Relaxed surfaces of Co2Sc2Ti6Sr15O35 (P-1)

Miller indices refer to the conventional cell with roughly a = 8.8 Å, b = 8.8 Å, c = 11.9 Å, alpha = 68.4°, beta = 68.4°, gamma = 90.0°. A slab's termination, or an adsorbate's site, needn't be the most stable one. Unless it was free, the lattice is the bulk crystal's, which may come from another functional.

A (001) slab with H added as an adsorbate (2 Co, 1 H, 35 O, 2 Sc, 15 Sr and 6 Ti atoms, net moment 3 μB), relaxed in r2SCAN with the first 25 atoms held:
61
Lattice="8.7216 0 0 0.0543 8.7495 0 0 0 23.4803" pbc="T T F"
O 1.012 6.123 6.423
O 4.394 4.362 6.531
O 2.67 1.032 6.581
O 7.716 2.582 6.556
O 6.04 7.786 6.576
Sr 5.245 1.713 6.777
Sr 1.742 3.511 6.753
Sr 7.042 5.272 6.769
Sr 3.52 7.042 6.763
Sr 8.772 8.741 6.762
Co 4.395 4.369 8.282
O 4.339 0.017 8.535
O 6.94 0.821 8.518
Ti 2.625 0.883 8.517
O 0.838 1.773 8.489
Ti 7.877 2.635 8.498
O 3.553 2.763 8.508
O 6.001 3.534 8.493
O 8.699 4.319 8.467
O 2.801 5.187 8.475
O 5.214 5.986 8.496
Sc 0.935 6.122 8.493
O 7.838 7.008 8.482
Ti 6.159 7.893 8.514
O 1.819 7.989 8.499
O 7.77 2.608 10.413
O 2.614 1.021 10.5
Sr 5.253 1.883 10.515
Sr 1.853 3.622 10.528
Sr 6.875 5.203 10.523
Sr 3.602 6.826 10.53
O 6.079 7.764 10.462
Sr 8.672 8.687 10.52
O 4.335 4.341 10.604
O 1.04 6.165 10.563
Ti 2.631 0.904 12.31
O 6.947 0.76 12.434
O 7.901 6.983 12.445
O 5.997 3.551 12.476
O 0.074 4.43 12.498
Co 4.369 4.372 12.526
O 2.703 5.229 12.505
Ti 0.894 6.119 12.523
O 5.232 6.071 12.482
O 1.829 7.965 12.521
O 4.322 0.012 12.57
O 3.499 2.628 12.577
Sc 7.847 2.618 12.553
Ti 6.123 7.84 12.564
O 0.976 1.722 12.676
Sr 1.814 3.569 14.231
Sr 6.927 5.179 14.236
Sr 3.525 6.935 14.214
Sr 8.731 8.721 14.249
Sr 5.258 1.821 14.254
O 4.372 4.401 14.412
O 0.987 6.198 14.436
O 6.186 7.79 14.429
O 7.686 2.629 14.581
O 2.734 0.875 14.985
H 2.659 0.834 15.944

A (001) slab with H added as an adsorbate (2 Co, 1 H, 35 O, 2 Sc, 15 Sr and 6 Ti atoms, net moment 3 μB), relaxed in r2SCAN with the first 25 atoms held:
61
Lattice="8.7216 0 0 0.0543 8.7495 0 0 0 23.4803" pbc="T T F"
O 1.012 6.123 6.423
O 4.394 4.362 6.531
O 2.67 1.032 6.581
O 7.716 2.582 6.556
O 6.04 7.786 6.576
Sr 5.245 1.713 6.777
Sr 1.742 3.511 6.753
Sr 7.042 5.272 6.769
Sr 3.52 7.042 6.763
Sr 8.772 8.741 6.762
Co 4.395 4.369 8.282
O 4.339 0.017 8.535
O 6.94 0.821 8.518
Ti 2.625 0.883 8.517
O 0.838 1.773 8.489
Ti 7.877 2.635 8.498
O 3.553 2.763 8.508
O 6.001 3.534 8.493
O 8.699 4.319 8.467
O 2.801 5.187 8.475
O 5.214 5.986 8.496
Sc 0.935 6.122 8.493
O 7.838 7.008 8.482
Ti 6.159 7.893 8.514
O 1.819 7.989 8.499
O 7.771 2.653 10.411
Sr 8.688 0.094 10.532
O 2.622 0.996 10.463
Sr 5.186 1.863 10.534
Sr 1.883 3.495 10.521
Sr 6.811 5.196 10.487
Sr 3.616 6.956 10.53
O 6.119 7.718 10.472
O 4.284 4.434 10.646
O 0.959 6.1 10.568
O 6.924 0.795 12.41
Ti 0.915 6.14 12.352
O 4.391 8.735 12.407
O 0.926 1.758 12.461
O 3.509 2.708 12.488
Sc 7.826 2.675 12.546
O 6.004 3.578 12.471
Co 4.348 4.409 12.52
O 5.206 6.067 12.497
Ti 6.138 7.889 12.533
Ti 2.622 0.904 12.559
O 2.62 5.304 12.614
O 7.922 7.001 12.57
O 1.767 7.907 12.559
O 0.067 4.498 12.712
Sr 5.25 1.839 14.233
Sr 1.839 3.497 14.223
Sr 6.866 5.226 14.214
Sr 3.556 7.012 14.233
Sr 8.675 0.087 14.266
O 2.693 0.961 14.425
O 4.365 4.38 14.406
O 6.069 7.838 14.414
O 7.746 2.506 14.584
O 1.04 6.387 14.986
H 0.901 6.187 15.918

A (001) slab with H added as an adsorbate (2 Co, 1 H, 35 O, 2 Sc, 15 Sr and 6 Ti atoms, net moment 5 μB), relaxed in r2SCAN with the first 25 atoms held:
61
Lattice="8.7216 0 0 0.0543 8.7495 0 0 0 23.4803" pbc="T T F"
O 1.012 6.123 6.423
O 4.394 4.362 6.531
O 2.67 1.032 6.581
O 7.716 2.582 6.556
O 6.04 7.786 6.576
Sr 5.245 1.713 6.777
Sr 1.742 3.511 6.753
Sr 7.042 5.272 6.769
Sr 3.52 7.042 6.763
Sr 8.772 8.741 6.762
Co 4.395 4.369 8.282
O 4.339 0.017 8.535
O 6.94 0.821 8.518
Ti 2.625 0.883 8.517
O 0.838 1.773 8.489
Ti 7.877 2.635 8.498
O 3.553 2.763 8.508
O 6.001 3.534 8.493
O 8.699 4.319 8.467
O 2.801 5.187 8.475
O 5.214 5.986 8.496
Sc 0.935 6.122 8.493
O 7.838 7.008 8.482
Ti 6.159 7.893 8.514
O 1.819 7.989 8.499
O 7.731 2.647 10.413
O 4.37 4.384 10.445
Sr 8.711 0.005 10.523
O 2.661 1.03 10.471
Sr 5.205 1.778 10.476
Sr 1.776 3.513 10.506
Sr 6.956 5.243 10.455
Sr 3.538 6.987 10.494
O 6.081 7.728 10.474
O 1.032 6.11 10.574
Co 4.352 4.39 12.223
O 6.927 0.772 12.431
O 7.896 6.987 12.444
O 1.811 7.938 12.438
O 4.408 8.744 12.432
Ti 2.597 0.875 12.527
O 0.92 1.752 12.453
Sc 7.81 2.639 12.522
O 3.534 2.75 12.539
O 0.045 4.443 12.527
O 5.189 6.023 12.528
Ti 0.867 6.127 12.516
Ti 6.114 7.872 12.515
O 5.949 3.579 12.563
O 2.736 5.214 12.569
Sr 8.678 0.032 14.237
Sr 5.221 1.798 14.246
Sr 1.763 3.512 14.231
Sr 6.937 5.224 14.247
Sr 3.503 6.968 14.226
O 2.67 0.93 14.411
O 0.982 6.229 14.426
O 6.121 7.785 14.401
O 7.771 2.566 14.563
O 4.361 4.405 15.159
H 4.371 4.391 16.122

A (001) slab with H added as an adsorbate (2 Co, 1 H, 35 O, 2 Sc, 15 Sr and 6 Ti atoms, net moment 3 μB), relaxed in r2SCAN with the first 25 atoms held:
61
Lattice="8.7216 0 0 0.0543 8.7495 0 0 0 23.4803" pbc="T T F"
O 1.012 6.123 6.423
O 4.394 4.362 6.531
O 2.67 1.032 6.581
O 7.716 2.582 6.556
O 6.04 7.786 6.576
Sr 5.245 1.713 6.777
Sr 1.742 3.511 6.753
Sr 7.042 5.272 6.769
Sr 3.52 7.042 6.763
Sr 8.772 8.741 6.762
Co 4.395 4.369 8.282
O 4.339 0.017 8.535
O 6.94 0.821 8.518
Ti 2.625 0.883 8.517
O 0.838 1.773 8.489
Ti 7.877 2.635 8.498
O 3.553 2.763 8.508
O 6.001 3.534 8.493
O 8.699 4.319 8.467
O 2.801 5.187 8.475
O 5.214 5.986 8.496
Sc 0.935 6.122 8.493
O 7.838 7.008 8.482
Ti 6.159 7.893 8.514
O 1.819 7.989 8.499
O 7.751 2.641 10.432
O 2.607 1.028 10.458
Sr 5.16 1.837 10.504
Sr 1.909 3.553 10.512
Sr 6.875 5.246 10.481
Sr 3.572 6.912 10.531
O 6.125 7.777 10.464
Sr 8.774 8.71 10.515
O 4.393 4.369 10.612
O 0.975 6.081 10.57
O 4.356 0.001 12.405
Sc 7.823 2.639 12.414
O 1.804 7.931 12.404
O 6.946 0.8 12.526
Ti 2.599 0.887 12.518
O 3.513 2.673 12.477
Co 4.372 4.388 12.484
O 2.703 5.236 12.483
Ti 0.892 6.104 12.513
O 5.236 6.089 12.453
O 7.903 6.989 12.46
Ti 6.11 7.869 12.514
O 0.901 1.75 12.565
O 6.017 3.555 12.552
O 0.043 4.419 12.666
Sr 5.145 1.765 14.19
Sr 1.919 3.557 14.176
Sr 6.852 5.303 14.182
Sr 3.517 6.971 14.193
Sr 0.064 8.666 14.207
O 2.698 0.876 14.418
O 4.351 4.401 14.403
O 1.025 6.278 14.438
O 6.107 7.783 14.412
O 7.689 2.493 14.833
H 7.875 2.672 15.758

A (001) slab (2 Co, 35 O, 2 Sc, 15 Sr and 6 Ti atoms, net moment 4 μB), relaxed in r2SCAN with the first 25 atoms held:
60
Lattice="8.7216 0 0 0.0543 8.7495 0 0 0 23.4803" pbc="T T F"
O 1.012 6.123 6.423
O 4.394 4.362 6.531
O 2.67 1.032 6.581
O 7.716 2.582 6.556
O 6.04 7.786 6.576
Sr 5.245 1.713 6.777
Sr 1.742 3.511 6.753
Sr 7.042 5.272 6.769
Sr 3.52 7.042 6.763
Sr 8.772 8.741 6.762
Co 4.395 4.369 8.282
O 4.339 0.017 8.535
O 6.94 0.821 8.518
Ti 2.625 0.883 8.517
O 0.838 1.773 8.489
Ti 7.877 2.635 8.498
O 3.553 2.763 8.508
O 6.001 3.534 8.493
O 8.699 4.319 8.467
O 2.801 5.187 8.475
O 5.214 5.986 8.496
Sc 0.935 6.122 8.493
O 7.838 7.008 8.482
Ti 6.159 7.893 8.514
O 1.819 7.989 8.499
O 7.731 2.641 10.398
O 2.649 1.024 10.451
Sr 5.195 1.802 10.509
Sr 1.815 3.531 10.537
Sr 6.94 5.237 10.497
Sr 3.55 6.962 10.527
O 6.086 7.734 10.456
Sr 8.772 8.747 10.521
O 1.002 6.129 10.555
O 4.338 4.393 10.698
O 6.93 0.771 12.421
O 7.891 6.988 12.447
O 1.805 7.942 12.431
O 4.405 8.74 12.42
Ti 2.607 0.885 12.532
O 0.923 1.753 12.454
Sc 7.821 2.632 12.509
O 3.513 2.697 12.501
O 5.99 3.561 12.491
O 0.046 4.443 12.512
Co 4.358 4.388 12.49
O 2.684 5.248 12.517
Ti 0.889 6.127 12.509
O 5.221 6.061 12.491
Ti 6.125 7.864 12.518
Sr 8.69 0.02 14.239
Sr 5.24 1.783 14.215
Sr 1.757 3.515 14.202
Sr 6.964 5.226 14.211
Sr 3.502 6.989 14.198
O 4.353 4.39 14.34
O 2.662 0.904 14.415
O 0.964 6.235 14.429
O 6.118 7.812 14.404
O 7.759 2.579 14.554
